Relaxed point defects in Bi3SbTe6 (P21/m)

Each is one defect in a periodic cell, named by the atoms that it adds and removes. Nearby atoms may have rearranged, and its site needn't be the most stable one. Unless it was free, the lattice is the bulk crystal's, which may come from another functional.

One interstitial Sb atom (Bi18Sb7Te36, charge -1), relaxed in r2SCAN+rVV10:
61
Lattice="13.0187 0 -0.0185 0 13.0211 0 -4.3224 0 12.6018" pbc="T T T"
Sb 10.629 1.071 0.273
Sb 10.518 5.224 0.301
Sb 10.443 9.666 0.285
Sb 1.415 9.498 0.798
Te 4.711 0.804 0.984
Te 4.907 5.078 1.052
Te 4.946 9.516 1.064
Te 12.095 7.435 1.414
Te 12.268 11.791 1.406
Te 12.309 3.16 1.473
Bi 6.98 2.955 1.796
Bi 6.95 11.742 1.813
Bi 6.992 7.364 1.861
Te 9.122 0.807 2.623
Te 9.026 5.054 2.695
Te 9.014 9.57 2.727
Te 2.009 1.163 3.395
Te 1.947 5.618 3.394
Te 2.236 9.918 3.678
Bi -0.832 1.299 4.233
Bi -0.676 9.92 4.231
Bi -0.884 5.66 4.344
Te 5.603 3.497 4.708
Te 5.569 7.825 4.783
Te 5.578 12.112 4.802
Bi 2.633 3.423 5.503
Bi 2.644 7.658 5.755
Bi 2.63 12.212 5.755
Te 9.046 1.366 6.15
Te 9.104 5.726 6.21
Te -0.435 3.411 6.292
Te 9.06 9.945 6.253
Te -0.486 12.081 6.261
Te -0.43 7.783 6.386
Bi 6.018 1.344 6.94
Bi 6.076 5.644 6.952
Bi 6.022 9.962 7.025
Te 3.101 5.461 7.849
Te 3.071 1.339 7.855
Te 3.036 9.894 7.881
Bi 9.444 12.229 8.18
Bi 9.451 3.47 8.275
Bi 9.523 7.834 8.31
Te 6.616 3.513 9.097
Te 6.603 12.234 9.079
Te 6.696 7.731 9.2
Te -0.26 3.042 9.961
Te -0.27 11.625 9.97
Te -0.256 7.395 10.098
Te 9.196 1.385 10.658
Te 9.042 10.063 10.707
Bi 1.668 0.835 10.892
Bi 1.805 5.165 10.919
Bi 1.818 9.555 10.931
Te -3.528 5.33 11.106
Te 3.964 2.985 11.677
Te 4.003 7.364 11.727
Te 3.969 11.76 11.69
Sb -2.243 11.981 12.031
Sb -2.072 3.042 12.195
Sb -1.615 6.977 12.528

One interstitial Sb atom (Bi18Sb7Te36, charge -3), relaxed in r2SCAN+rVV10:
61
Lattice="13.0187 0 -0.0185 0 13.0211 0 -4.3224 0 12.6018" pbc="T T T"
Sb 10.577 1.143 0.306
Sb 10.636 5.411 0.283
Sb 10.552 9.672 0.333
Sb 1.57 9.729 0.545
Te 4.864 5.133 1.005
Te 5.05 0.911 1.094
Te 4.956 9.667 1.081
Te 12.278 3.26 1.44
Te 12.282 11.831 1.407
Te 12.445 7.7 1.514
Bi 7.077 3.151 1.806
Bi 6.978 7.434 1.802
Bi 7.09 11.782 1.893
Te 9.136 0.958 2.703
Te 9.117 5.321 2.663
Te 9.076 9.498 2.786
Te 2.037 1.101 3.356
Te 2.034 5.521 3.406
Te 2.263 9.85 3.644
Bi -0.643 9.811 4.109
Bi -0.784 1.191 4.227
Bi -0.809 5.538 4.26
Te 5.605 3.317 4.617
Te 5.558 7.725 4.694
Te 5.593 12.059 4.748
Bi 2.671 3.327 5.508
Bi 2.62 12.096 5.741
Bi 2.619 7.617 5.755
Te -0.45 12.024 6.247
Te 9.162 1.18 6.286
Te -0.393 3.352 6.27
Te 9.135 5.621 6.26
Te -0.456 7.702 6.291
Te 9.121 9.852 6.389
Bi 6.102 5.522 6.808
Bi 6.114 1.223 6.903
Bi 6.086 9.865 6.895
Te 3.114 5.376 7.813
Te 3.151 1.254 7.861
Te 3.059 9.848 7.862
Bi 9.527 3.419 8.253
Bi 9.421 12.008 8.414
Bi 9.327 7.643 8.626
Te 6.675 3.457 9.039
Te 6.427 7.602 9.033
Te 6.526 12.084 9.035
Te -0.259 2.97 9.987
Te -0.265 11.962 10.028
Te -0.301 7.472 10.121
Te 8.945 1.347 10.658
Te 8.775 9.848 10.722
Bi 1.956 1.003 10.936
Bi 1.769 5.247 10.899
Bi 1.745 9.698 10.943
Te -3.738 5.528 10.958
Te 3.907 7.454 11.648
Te 4.11 3.194 11.676
Te 4.041 11.766 11.723
Sb -2.079 12.663 12.086
Sb -1.948 2.574 12.228
Sb -1.799 6.971 12.478

One interstitial Sb atom (Bi18Sb7Te36, charge +2, atomic moments summing to 0.6 μB), relaxed in r2SCAN+rVV10:
61
Lattice="13.0187 0 -0.0185 0 13.0211 0 -4.3224 0 12.6018" pbc="T T T"
Sb 10.624 1.249 0.222
Sb 10.637 5.553 0.25
Sb 10.612 9.811 0.214
Te 4.82 1.304 0.974
Te 4.758 5.457 0.984
Te 4.821 9.692 0.964
Te 12.21 11.986 1.431
Te 12.234 3.353 1.492
Te 12.248 7.663 1.482
Bi 6.999 7.59 1.748
Bi 7.103 11.986 1.726
Bi 7.037 3.378 1.808
Sb 3.388 12.045 2.316
Te 9.032 1.141 2.6
Te 9.085 5.508 2.635
Te 9.015 9.803 2.594
Te 1.849 1.353 3.267
Te 2.075 5.404 3.42
Te 1.943 9.675 3.462
Bi -0.924 1.07 4.349
Bi -0.773 5.41 4.271
Bi -0.901 9.773 4.332
Te 5.66 3.178 4.823
Te 5.676 7.563 4.824
Te 5.568 11.915 4.805
Bi 2.715 3.283 5.641
Bi 2.717 7.477 5.627
Bi 2.609 11.869 5.891
Te 9.111 0.984 6.221
Te 9.117 5.341 6.176
Te 9.107 9.713 6.217
Te -0.405 3.237 6.319
Te -0.409 7.585 6.305
Te -0.456 11.929 6.385
Bi 6.118 5.375 6.991
Bi 6.104 9.724 7.048
Bi 6.107 1.037 7.082
Te 3.106 5.4 7.829
Te 3.119 1.09 7.88
Te 3.098 9.702 7.853
Bi 9.591 3.191 8.194
Bi 9.565 7.502 8.212
Bi 9.576 11.839 8.257
Te 6.778 3.219 9.203
Te 6.739 7.531 9.167
Te 6.785 11.876 9.256
Te -0.236 3.278 9.986
Te -0.232 7.639 9.968
Te -0.301 11.988 10.119
Bi 1.776 1.104 10.847
Bi 1.751 5.45 10.906
Te -3.682 9.536 10.92
Bi 1.743 9.842 10.852
Te -3.662 1.18 10.978
Te -3.53 5.396 11.009
Te 4.037 11.977 11.632
Te 4.004 3.296 11.658
Te 4.004 7.62 11.652
Sb -1.957 7.52 12.245
Sb -2.402 11.869 12.219
Sb -1.982 3.209 12.261

One interstitial Sb atom (Bi18Sb7Te36, charge +4, atomic moments summing to 0.6 μB), relaxed in r2SCAN+rVV10:
61
Lattice="13.0187 0 -0.0185 0 13.0211 0 -4.3224 0 12.6018" pbc="T T T"
Sb 10.637 9.841 0.32
Sb 10.663 5.489 0.367
Sb 10.133 1.138 0.812
Te 4.677 1.106 0.924
Te 4.652 5.471 0.933
Te 4.672 9.709 0.96
Te 12.117 3.195 1.544
Te 12.121 12.076 1.483
Te 12.229 7.648 1.574
Bi 7.135 7.608 1.747
Bi 6.785 3.265 1.77
Bi 6.789 11.941 1.787
Te 8.938 9.823 2.638
Te 8.93 5.4 2.651
Te 8.511 1.108 3.121
Te 1.87 1.076 3.403
Te 1.904 5.434 3.36
Te 1.885 9.811 3.385
Bi -0.913 5.428 4.309
Bi -0.933 1.081 4.415
Bi -0.93 9.79 4.352
Te 5.546 3.258 4.823
Te 5.529 7.611 4.786
Te 5.529 11.946 4.84
Bi 2.549 3.246 5.528
Bi 2.45 7.6 5.568
Bi 2.543 11.944 5.582
Te 9.027 5.442 6.262
Te -0.515 7.6 6.337
Te 9.04 9.67 6.26
Te 9.15 1.033 6.414
Te -0.472 3.281 6.368
Te -0.472 11.932 6.419
Bi 5.996 1.09 6.945
Bi 5.914 5.546 6.918
Bi 5.938 9.659 6.927
Te 3.033 1.104 7.781
Te 2.961 5.442 7.776
Te 2.988 9.744 7.802
Bi 9.673 3.332 8.247
Bi 9.451 7.537 8.346
Bi 9.656 11.748 8.271
Te 6.626 7.587 9.195
Te 6.806 3.307 9.268
Te 6.768 11.851 9.261
Te -0.1 3.372 9.958
Te -0.216 7.608 9.966
Te -0.155 11.848 10.029
Te -2.822 1.02 10.736
Bi 1.868 5.503 10.846
Bi 1.854 1.096 10.857
Sb 7.418 1.059 10.87
Bi 1.84 9.697 10.856
Te -3.495 5.4 11.129
Te -3.494 9.722 11.152
Te 3.974 3.24 11.725
Te 4.115 7.597 11.685
Te 3.987 11.974 11.763
Sb -1.901 7.527 12.282
Sb -1.593 3.456 12.367
Sb -1.679 11.619 12.428

One interstitial Sb atom (Bi18Sb7Te36, charge -2, atomic moments summing to 0.5 μB), relaxed in r2SCAN+rVV10:
61
Lattice="13.0187 0 -0.0185 0 13.0211 0 -4.3224 0 12.6018" pbc="T T T"
Sb 10.572 1.133 0.308
Sb 10.646 5.392 0.27
Sb 10.518 9.735 0.322
Sb 1.514 9.659 0.467
Te 4.907 5.133 1.021
Te 5.081 0.992 1.118
Te 4.909 9.686 1.067
Te 12.268 11.829 1.413
Te 12.269 3.254 1.455
Te 12.365 7.712 1.506
Bi 7.116 3.164 1.833
Bi 6.976 7.455 1.8
Bi 7.062 11.796 1.874
Te 9.141 0.933 2.709
Te 9.142 5.379 2.672
Te 9.047 9.543 2.77
Te 2.008 1.09 3.345
Te 2.029 5.525 3.393
Te 2.227 9.833 3.613
Bi -0.673 9.83 4.174
Bi -0.799 1.202 4.272
Bi -0.796 5.544 4.309
Te 5.612 3.326 4.615
Te 5.589 7.686 4.721
Te 5.599 12.06 4.75
Bi 2.682 3.327 5.491
Bi 2.635 7.617 5.733
Bi 2.637 12.083 5.713
Te 9.152 1.201 6.258
Te -0.365 3.36 6.312
Te 9.154 5.584 6.259
Te -0.43 7.708 6.332
Te 9.114 9.799 6.345
Te -0.437 12.017 6.28
Bi 6.107 5.496 6.841
Bi 6.102 1.231 6.914
Bi 6.071 9.861 6.896
Te 3.13 1.237 7.839
Te 3.124 5.364 7.797
Te 3.064 9.85 7.848
Bi 9.573 3.414 8.234
Bi 9.44 11.979 8.305
Bi 9.327 7.633 8.622
Te 6.424 7.591 9.033
Te 6.55 12.091 9.018
Te 6.737 3.415 9.096
Te -0.256 3.007 10.001
Te -0.288 11.996 10.04
Te -0.294 7.464 10.107
Te 8.991 1.209 10.706
Te 8.739 9.863 10.664
Bi 1.915 1.009 10.932
Bi 1.781 5.258 10.903
Bi 1.73 9.696 10.935
Te -3.721 5.511 10.966
Te 3.89 7.486 11.638
Te 4.12 3.192 11.679
Te 4.024 11.788 11.707
Sb -1.999 2.612 12.223
Sb -2.025 12.7 12.174
Sb -1.768 6.945 12.466

One interstitial Te atom (Bi18Sb6Te37, charge +2), relaxed in r2SCAN+rVV10:
61
Lattice="13.0187 0 -0.0185 0 13.0211 0 -4.3224 0 12.6018" pbc="T T T"
Sb 11.036 1.152 0.091
Sb 10.457 5.556 0.332
Te 4.654 1.132 0.864
Te 4.713 9.78 0.884
Te 4.735 5.375 1.058
Bi 6.854 11.935 1.431
Te 12.224 3.364 1.463
Te 12.239 7.657 1.512
Te -0.508 12.008 1.493
Bi 6.86 3.26 1.797
Bi 6.742 7.509 1.912
Te 8.966 9.763 2.043
Te 9.094 1.033 2.356
Te 8.884 5.419 2.722
Te 2.025 1.165 3.382
Te 1.924 5.464 3.398
Te 2.064 9.765 3.395
Te 9.302 11.686 4.068
Bi -0.784 1.159 4.312
Bi -0.744 9.824 4.329
Bi -0.849 5.494 4.424
Te 5.615 11.951 4.832
Te 5.65 3.266 4.941
Te 5.635 7.541 4.965
Bi 2.682 11.956 5.509
Bi 2.641 3.293 5.575
Bi 2.621 7.599 5.621
Te 9.051 1.084 6.254
Te 9.105 9.596 6.311
Te -0.39 12.004 6.324
Te -0.435 3.276 6.362
Te 9.064 5.369 6.392
Te -0.422 7.664 6.398
Bi 5.986 1.058 7.088
Bi 6.039 9.797 7.064
Bi 5.997 5.4 7.21
Te 2.994 1.113 7.767
Te 3.024 9.803 7.766
Te 2.988 5.446 7.866
Bi 9.557 11.875 8.191
Bi 9.502 3.166 8.354
Bi 9.47 7.363 8.531
Te 6.713 3.19 9.346
Te 6.64 7.617 9.328
Te 6.801 11.905 9.29
Te -0.273 3.405 9.929
Te -0.248 11.962 9.923
Te -0.321 7.53 10.062
Bi 1.777 1.152 10.733
Bi 1.759 9.769 10.743
Bi 1.823 5.468 10.894
Te -3.415 1.044 11.057
Te -3.654 5.398 11.118
Te -3.348 9.698 11.093
Te 3.858 11.988 11.385
Te 3.963 3.253 11.749
Te 3.916 7.668 11.86
Sb -1.872 3.163 12.257
Sb -1.987 7.415 12.402
Sb -1.727 11.902 12.371
Sb 7.018 9.915 12.485

One interstitial Te atom (Bi18Sb6Te37, charge +4), relaxed in r2SCAN+rVV10:
61
Lattice="13.0187 0 -0.0185 0 13.0211 0 -4.3224 0 12.6018" pbc="T T T"
Sb 10.602 1.231 0.235
Sb 10.657 5.594 0.229
Sb 10.592 9.841 0.205
Te 4.674 5.453 0.899
Te 4.774 1.325 1.013
Te 4.802 9.718 1.039
Te 12.174 11.983 1.447
Te 12.224 3.364 1.498
Te 12.256 7.688 1.463
Bi 6.977 7.59 1.702
Bi 7.089 11.987 1.745
Bi 7.069 3.397 1.791
Te 3.342 12.111 2.452
Te 9.002 1.17 2.608
Te 9.085 5.528 2.588
Te 8.975 9.776 2.579
Te 1.695 1.424 3.016
Te 2.109 5.377 3.422
Te 1.972 9.698 3.521
Bi -0.763 5.418 4.225
Bi -1.005 1.063 4.376
Bi -0.911 9.797 4.351
Te 5.699 3.207 4.843
Te 5.709 7.539 4.843
Te 5.467 11.969 4.782
Bi 2.724 3.212 5.582
Bi 2.759 7.407 5.643
Te 9.138 5.345 6.148
Bi 2.603 11.746 6.121
Te 9.106 0.971 6.214
Te 9.127 9.721 6.206
Te -0.389 3.247 6.283
Te -0.394 7.578 6.284
Te -0.465 11.939 6.418
Bi 6.159 5.357 6.968
Bi 6.111 1.074 7.131
Bi 6.141 9.688 7.095
Te 3.103 5.273 7.765
Te 3.141 1.076 7.947
Te 3.16 9.553 7.978
Bi 9.664 3.193 8.146
Bi 9.676 7.485 8.143
Bi 9.576 11.835 8.272
Te 6.861 3.204 9.229
Te 6.836 7.582 9.179
Te 6.764 11.884 9.24
Te -0.25 3.244 9.949
Te -0.223 7.683 9.947
Te -0.31 11.983 10.12
Bi 1.77 1.111 10.873
Bi 1.73 5.435 10.859
Bi 1.737 9.845 10.918
Te -3.726 1.131 10.964
Te -3.526 5.425 10.972
Te -3.684 9.671 10.976
Te 3.987 3.295 11.637
Te 3.977 7.609 11.614
Te 4.045 11.992 11.662
Sb -1.994 3.222 12.217
Sb -1.913 7.503 12.236
Sb -2.371 11.906 12.187

One interstitial Te atom (Bi18Sb6Te37, charge -2), relaxed in r2SCAN+rVV10:
61
Lattice="13.0187 0 -0.0185 0 13.0211 0 -4.3224 0 12.6018" pbc="T T T"
Sb 10.665 1.21 0.269
Sb 10.64 9.842 0.284
Sb 10.597 5.521 0.417
Te 4.729 1.061 0.859
Te 4.628 5.408 0.892
Te 4.737 9.817 0.911
Te 12.159 12.008 1.524
Te 12.172 3.284 1.632
Te 12.119 7.672 1.645
Bi 6.989 11.954 1.634
Bi 6.855 3.287 1.702
Bi 6.856 7.556 1.706
Te 8.891 1.209 2.528
Te 8.866 9.674 2.526
Te 8.853 5.423 2.692
Te 1.958 1.081 3.273
Te 1.897 5.441 3.311
Te 1.857 9.758 3.31
Bi -0.888 1.033 4.388
Bi -0.831 5.448 4.468
Bi -0.932 9.816 4.596
Te 5.703 7.546 4.742
Te 5.832 11.925 4.708
Te 5.705 3.265 4.759
Te 9.586 11.958 4.803
Bi 2.835 11.911 5.326
Bi 2.678 3.221 5.462
Bi 2.688 7.608 5.488
Te -0.284 3.244 6.37
Te 9.292 9.186 6.435
Te -0.082 11.985 6.423
Te 9.226 1.687 6.451
Te -0.224 7.525 6.49
Te 9.229 5.409 6.589
Bi 6.173 1.114 6.983
Bi 6.064 5.421 6.991
Bi 6.213 9.713 6.962
Te 3.109 1.043 7.643
Te 3.067 5.409 7.696
Te 3.167 9.791 7.672
Bi 9.784 11.976 7.759
Bi 9.444 7.438 8.734
Bi 9.354 3.391 8.764
Te 7.018 11.911 9.009
Te 6.441 3.249 9.246
Te 6.525 7.567 9.24
Te -0.371 3.235 9.998
Te -0.318 11.917 9.974
Te -0.371 7.635 10.104
Bi 1.767 1.089 10.759
Bi 1.689 5.422 10.811
Bi 1.775 9.77 10.812
Te -3.524 1.041 11.162
Te -3.544 9.726 11.199
Te -3.536 5.412 11.449
Te 4.01 11.946 11.505
Te 3.869 3.289 11.612
Te 3.897 7.55 11.618
Sb -1.908 11.869 12.325
Sb -1.865 3.123 12.446
Sb -1.916 7.616 12.523

One interstitial Te atom (Bi18Sb6Te37, charge -4), relaxed in r2SCAN+rVV10:
61
Lattice="13.0187 0 -0.0185 0 13.0211 0 -4.3224 0 12.6018" pbc="T T T"
Sb 10.425 5.812 0.125
Te 4.345 5.26 0.703
Te 4.706 1.16 0.763
Te 4.505 9.905 0.764
Sb 10.487 10.249 0.886
Sb 10.907 1.564 1.052
Te 12.384 3.966 1.209
Bi 6.45 7.536 1.434
Te 12.043 7.768 1.427
Te 0.064 11.454 1.612
Bi 6.835 3.368 1.713
Bi 6.86 11.825 1.824
Te 8.714 5.737 2.441
Te 8.294 9.301 2.721
Te 9.688 12.189 2.941
Te 9.219 2.355 3.186
Te 2.382 1.045 3.327
Te 2.022 5.413 3.465
Bi -0.548 0.672 3.553
Te 2.231 9.431 3.6
Bi -0.863 5.297 4.168
Bi -0.642 9.613 4.313
Te 5.634 3.182 4.829
Te 5.59 7.436 4.793
Te 5.696 11.896 4.833
Bi 2.547 3.121 5.553
Bi 2.647 11.808 5.616
Bi 2.661 7.394 5.769
Te -0.52 3.001 5.966
Te 9.101 5.294 6.19
Te 9.208 9.783 6.279
Te -0.353 11.754 6.258
Te 9.151 0.918 6.367
Te -0.43 7.383 6.355
Bi 6.088 5.317 7.049
Bi 6.16 9.667 6.987
Bi 6.088 1.005 7.055
Te 3.058 0.979 7.746
Te 3.17 9.717 7.849
Te 3.142 5.14 7.95
Bi 9.619 7.464 8.211
Bi 9.555 3.133 8.282
Bi 9.474 11.853 8.481
Te 6.75 3.188 9.247
Te 6.781 7.543 9.184
Te 6.612 11.79 9.208
Te -0.26 3.325 9.663
Te -0.268 12.171 9.724
Te -0.257 7.679 9.865
Bi 1.784 5.43 10.733
Bi 1.686 9.964 10.695
Bi 1.798 1.16 10.754
Te -3.532 5.517 10.886
Te -3.676 1.027 11.008
Te -3.533 9.766 11.012
Te 3.749 7.779 11.517
Te 3.922 3.323 11.688
Te 3.805 12.044 11.679
Sb -1.806 3.266 12.054
Sb -1.923 11.973 12.126
Sb -1.884 7.558 12.184

One interstitial Te atom (Bi18Sb6Te37, charge +3, atomic moments summing to 0.6 μB), relaxed in r2SCAN+rVV10:
61
Lattice="13.0187 0 -0.0185 0 13.0211 0 -4.3224 0 12.6018" pbc="T T T"
Sb 10.59 1.247 0.233
Sb 10.633 5.591 0.223
Sb 10.596 9.844 0.21
Te 4.722 5.466 0.938
Te 4.792 1.311 1.004
Te 4.804 9.745 1.036
Te 12.192 11.991 1.423
Te 12.217 3.378 1.482
Te 12.248 7.684 1.459
Bi 6.978 7.605 1.726
Bi 7.046 3.401 1.81
Bi 7.072 11.993 1.783
Te 3.258 12.127 2.376
Te 9.014 1.17 2.616
Te 9.076 5.533 2.6
Te 8.998 9.798 2.592
Te 1.725 1.465 3.07
Te 2.101 5.386 3.429
Te 1.981 9.678 3.485
Bi -0.766 5.412 4.239
Bi -0.891 9.791 4.326
Bi -0.985 1.065 4.366
Te 5.681 3.158 4.829
Te 5.691 7.549 4.835
Te 5.636 11.886 4.931
Bi 2.726 3.218 5.605
Bi 2.746 7.426 5.658
Bi 2.68 11.772 5.994
Te 9.109 0.976 6.217
Te 9.127 5.332 6.151
Te 9.115 9.693 6.209
Te -0.395 3.243 6.295
Te -0.4 7.584 6.284
Te -0.428 11.935 6.377
Bi 6.149 5.352 6.985
Bi 6.12 1.034 7.126
Bi 6.143 9.685 7.092
Te 3.106 5.317 7.795
Te 3.131 1.063 7.914
Te 3.133 9.618 7.933
Bi 9.624 3.185 8.17
Bi 9.623 7.475 8.177
Bi 9.581 11.824 8.241
Te 6.83 3.236 9.233
Te 6.807 7.491 9.197
Te 6.787 11.865 9.264
Te -0.238 3.269 9.966
Te -0.222 7.677 9.961
Te -0.301 11.998 10.078
Bi 1.772 1.117 10.864
Te -3.712 1.162 10.943
Bi 1.747 5.456 10.882
Te -3.704 9.578 10.905
Bi 1.722 9.864 10.912
Te -3.519 5.414 10.987
Te 3.977 7.631 11.629
Te 3.989 3.301 11.65
Te 4.025 11.997 11.692
Sb -2.404 11.871 12.138
Sb -1.994 3.211 12.222
Sb -1.945 7.52 12.231

Bi in place of one Te atom (Bi19Sb6Te35, charge +1), relaxed in r2SCAN+rVV10:
60
Lattice="13.0187 0 -0.0185 0 13.0211 0 -4.3224 0 12.6018" pbc="T T T"
Sb 10.537 5.501 0.312
Sb 10.551 9.861 0.341
Sb 10.548 1.182 0.361
Te 4.709 5.452 0.938
Te 4.709 9.781 0.929
Te 4.661 1.09 1.007
Te 12.171 3.353 1.525
Te 12.17 7.6 1.509
Te 12.187 11.984 1.531
Bi 6.864 3.262 1.778
Bi 6.893 7.602 1.76
Bi 6.904 11.937 1.77
Te 8.903 5.432 2.647
Te 8.886 1.1 2.667
Te 8.909 9.786 2.661
Te 1.831 1.253 3.152
Te 1.911 9.587 3.236
Te 2.024 5.477 3.529
Bi -0.933 5.454 4.335
Bi -0.879 9.755 4.257
Bi -0.991 1.123 4.365
Te 5.63 3.196 4.835
Te 5.62 7.566 4.848
Te 5.723 11.919 4.764
Bi 2.651 12.036 5.049
Bi 2.644 3.178 5.441
Bi 2.649 7.589 5.557
Te -0.292 11.936 6.234
Te 9.225 1.017 6.269
Te -0.407 3.284 6.333
Te 9.1 5.363 6.278
Te -0.449 7.62 6.324
Te 9.137 9.714 6.299
Bi 6.102 9.799 7.048
Bi 6.085 0.987 7.106
Bi 6.02 5.375 7.079
Te 3.032 5.336 7.775
Te 3.123 10.463 7.848
Bi 3.096 0.471 7.902
Bi 9.538 3.184 8.301
Bi 9.507 7.507 8.319
Bi 9.651 11.87 8.303
Te 6.707 3.187 9.239
Te 6.683 7.575 9.226
Te 6.848 11.895 9.246
Te -0.206 7.602 9.94
Te -0.199 3.236 9.968
Te -0.223 11.956 9.986
Bi 1.8 1.073 10.927
Bi 1.795 5.432 10.87
Bi 1.789 9.801 10.882
Te -3.517 1.037 11.095
Te -3.505 5.379 11.081
Te -3.516 9.714 11.083
Te 3.976 3.241 11.681
Te 3.976 7.612 11.685
Te 4.022 11.937 11.68
Sb -1.877 7.521 12.241
Sb -1.873 3.151 12.264
Sb -1.902 11.851 12.28

Bi in place of one Te atom (Bi19Sb6Te35, charge +3), loosely relaxed in r2SCAN+rVV10:
60
Lattice="13.0187 0 -0.0185 0 13.0211 0 -4.3224 0 12.6018" pbc="T T T"
Sb 10.633 5.548 0.327
Sb 10.558 9.89 0.287
Te 4.664 1.139 0.97
Te 4.609 5.469 1.032
Bi 9.56 1.378 1.097
Te 4.764 9.81 1.067
Te 12.03 12.129 1.351
Te 11.961 3.205 1.537
Te 12.195 7.687 1.55
Bi 6.897 3.223 1.84
Bi 6.711 11.934 1.815
Bi 7.101 7.628 1.852
Te 8.95 5.412 2.663
Te 8.939 9.872 2.66
Te 1.917 1.06 3.447
Te 1.959 5.413 3.428
Te 1.957 9.763 3.458
Bi -0.861 5.394 4.293
Bi -0.853 9.743 4.342
Bi -0.893 1.071 4.385
Te 5.59 3.219 4.926
Te 5.545 11.896 4.92
Te 5.545 7.544 4.95
Bi 2.589 3.218 5.606
Bi 2.559 11.928 5.641
Bi 2.488 7.56 5.666
Te 8.994 0.997 6.149
Te 8.986 5.42 6.312
Te 9.01 9.646 6.344
Te -0.485 3.247 6.371
Te -0.533 7.576 6.352
Te -0.51 11.918 6.4
Bi 5.945 9.633 7.048
Bi 5.974 1.064 7.082
Bi 5.917 5.437 7.117
Te 2.998 1.083 7.851
Te 2.931 5.402 7.878
Te 2.956 9.734 7.874
Bi 9.549 3.163 8.148
Bi 9.565 11.867 8.213
Bi 9.417 7.498 8.42
Te 6.619 7.558 9.325
Te 6.791 3.172 9.355
Te 6.758 11.886 9.375
Te -0.208 3.418 10.016
Te -0.201 11.873 10.035
Te -0.32 7.671 10.119
Te -2.901 1.024 10.843
Bi 1.753 1.128 10.862
Bi 1.706 5.588 10.921
Bi 1.813 9.752 10.871
Te -3.525 9.742 11.148
Te -3.577 5.379 11.196
Sb 7.336 0.902 11.393
Te 3.912 3.297 11.733
Te 4.012 7.605 11.765
Te 3.894 11.994 11.77
Sb -2.087 7.483 12.435
Sb -1.779 11.697 12.404
Sb -1.642 3.432 12.46

Bi in place of one Te atom (Bi19Sb6Te35, charge +5), relaxed in r2SCAN+rVV10:
60
Lattice="13.0187 0 -0.0185 0 13.0211 0 -4.3224 0 12.6018" pbc="T T T"
Sb 10.725 5.64 0.115
Sb 10.616 9.881 0.213
Te 4.597 0.998 0.971
Te 4.582 5.49 1.026
Te 4.982 9.792 1.146
Te 12.176 3.206 1.181
Te 12.147 12.058 1.326
Te 12.214 7.683 1.51
Bi 7.043 7.659 1.772
Bi 6.938 11.896 1.828
Bi 9.495 2.339 1.854
Bi 6.254 3.266 1.897
Te 9.14 5.174 2.557
Te 9.043 9.778 2.636
Te 1.969 1.091 3.438
Te 2.009 9.741 3.435
Te 1.997 5.407 3.468
Bi -0.814 5.482 4.343
Bi -0.831 1.069 4.356
Bi -0.788 9.799 4.378
Te 5.557 3.231 4.972
Te 5.605 7.551 5.015
Te 5.61 11.862 4.968
Bi 2.625 11.932 5.615
Bi 2.567 3.216 5.659
Bi 2.566 7.571 5.653
Te 8.97 1.025 6.062
Te 8.952 5.375 6.221
Te 9.009 9.663 6.264
Te -0.513 3.251 6.351
Te -0.473 7.621 6.397
Te -0.453 11.983 6.412
Bi 5.982 1.016 7.14
Bi 5.953 9.667 7.119
Bi 5.92 5.465 7.183
Te 3.001 1.047 7.872
Te 2.923 5.415 7.896
Te 2.958 9.761 7.858
Bi 9.571 3.165 8.069
Bi 9.606 11.906 8.088
Bi 9.515 7.483 8.25
Te 6.74 7.519 9.337
Te 6.841 3.159 9.378
Te 6.829 11.919 9.365
Te -0.217 3.287 9.977
Te -0.3 7.625 10.179
Te -0.328 11.81 10.172
Bi 1.815 9.795 10.819
Te -3.077 0.933 10.949
Bi 1.729 0.982 10.854
Bi 1.734 5.516 10.869
Te -3.705 9.672 10.979
Te -3.556 5.363 11.121
Sb 7.157 0.995 11.526
Te 4.005 7.547 11.714
Te 3.964 11.962 11.755
Te 3.896 3.113 11.893
Sb -1.697 3.337 12.371
Sb -2.294 7.572 12.409
Sb -2.297 11.658 12.513

Bi in place of one Te atom (Bi19Sb6Te35, charge +2, atomic moments summing to 0.6 μB), relaxed in r2SCAN+rVV10:
60
Lattice="13.0187 0 -0.0185 0 13.0211 0 -4.3224 0 12.6018" pbc="T T T"
Sb 10.542 1.202 0.336
Sb 10.485 5.503 0.326
Sb 10.564 9.87 0.342
Te 4.696 5.469 0.934
Te 4.637 1.109 1.026
Te 4.687 9.8 0.974
Te 12.155 3.359 1.525
Te 12.17 7.643 1.535
Te 12.181 12.008 1.524
Bi 6.876 3.27 1.751
Bi 6.881 7.629 1.755
Bi 6.898 11.968 1.775
Te 8.902 9.811 2.649
Te 8.895 1.122 2.654
Te 8.881 5.451 2.663
Te 1.89 1.243 3.217
Te 1.917 9.707 3.243
Te 1.984 5.448 3.482
Bi -0.944 1.147 4.339
Bi -0.983 5.475 4.346
Bi -0.904 9.798 4.279
Te 5.714 11.835 4.719
Te 5.626 3.244 4.79
Te 5.643 7.552 4.824
Bi 2.681 12.014 5.086
Bi 2.648 3.316 5.465
Bi 2.67 7.599 5.496
Te 9.225 1.008 6.261
Te -0.413 3.305 6.332
Te 9.12 5.353 6.274
Te -0.419 7.641 6.311
Te 9.17 9.698 6.287
Te -0.281 11.975 6.261
Bi 6.135 0.967 6.911
Bi 6.044 5.376 7.078
Bi 6.145 9.719 7.059
Te 3.054 5.449 7.764
Te 3.128 10.148 7.866
Bi 3.295 0.074 8.174
Bi 9.526 3.172 8.312
Bi 9.564 7.486 8.305
Bi 9.653 11.851 8.295
Te 6.681 3.145 9.177
Te 6.735 7.561 9.227
Te 6.834 11.916 9.182
Te -0.211 7.625 9.947
Te -0.239 3.268 9.978
Te -0.248 11.951 10.01
Bi 1.78 5.446 10.884
Bi 1.77 9.79 10.931
Bi 1.704 1.072 10.957
Te -3.546 1.048 11.092
Te -3.535 5.393 11.08
Te -3.54 9.73 11.076
Te 4 3.27 11.663
Te 3.974 7.623 11.675
Te 4.004 11.973 11.668
Sb -1.893 7.526 12.239
Sb -1.922 3.175 12.269
Sb -1.958 11.856 12.296
